Relaxed structures: ZrSSe on WSTe

In the stack, the two sheets are strained by up to about 3% to share a cell.

The stack (S16Se7Te9W9Zr7), relaxed in r2SCAN+rVV10:
48
Lattice="9.967 0 0 -4.9835 8.6316 0 0 0 24.0422" pbc="T T F"
S 0 1.918 6.992
S 3.323 1.919 6.991
S 6.645 1.918 6.991
S -1.662 4.795 6.99
S 1.662 4.795 6.991
S 4.983 4.795 6.992
S -3.323 7.673 6.991
S 0.001 7.673 6.99
S 3.323 7.672 6.991
W 0 0.001 8.474
W 3.323 0.001 8.47
W 6.646 0 8.471
W -1.662 2.877 8.472
W 1.661 2.875 8.473
W 4.984 2.878 8.474
W -3.324 5.756 8.471
W 0 5.753 8.468
W 3.322 5.753 8.473
Te -0.002 1.919 10.387
Te 3.325 1.918 10.387
Te 6.645 1.918 10.387
Te -1.664 4.799 10.378
Te 1.658 4.792 10.382
Te 4.983 4.797 10.388
Te -3.319 7.676 10.382
Te 0.003 7.67 10.376
Te 3.323 7.669 10.386
Se 8.141 0.582 14.042
Se 1.733 1.815 14.042
Se 5.293 3.047 14.041
Se -1.11 4.277 14.05
Se 2.449 5.516 14.045
Se 6.003 6.744 14.045
Se -0.405 7.982 14.052
Zr 0.31 0.17 15.658
Zr 3.871 1.404 15.66
Zr 7.43 2.636 15.659
Zr 1.021 3.868 15.659
Zr 4.581 5.103 15.661
Zr -1.827 6.337 15.659
Zr 1.735 7.568 15.659
S 6.006 0.993 17.031
S -0.402 2.224 17.029
S 3.158 3.457 17.03
S 6.717 4.692 17.03
S 0.31 5.924 17.029
S 3.869 7.158 17.032
S -2.538 8.39 17.03
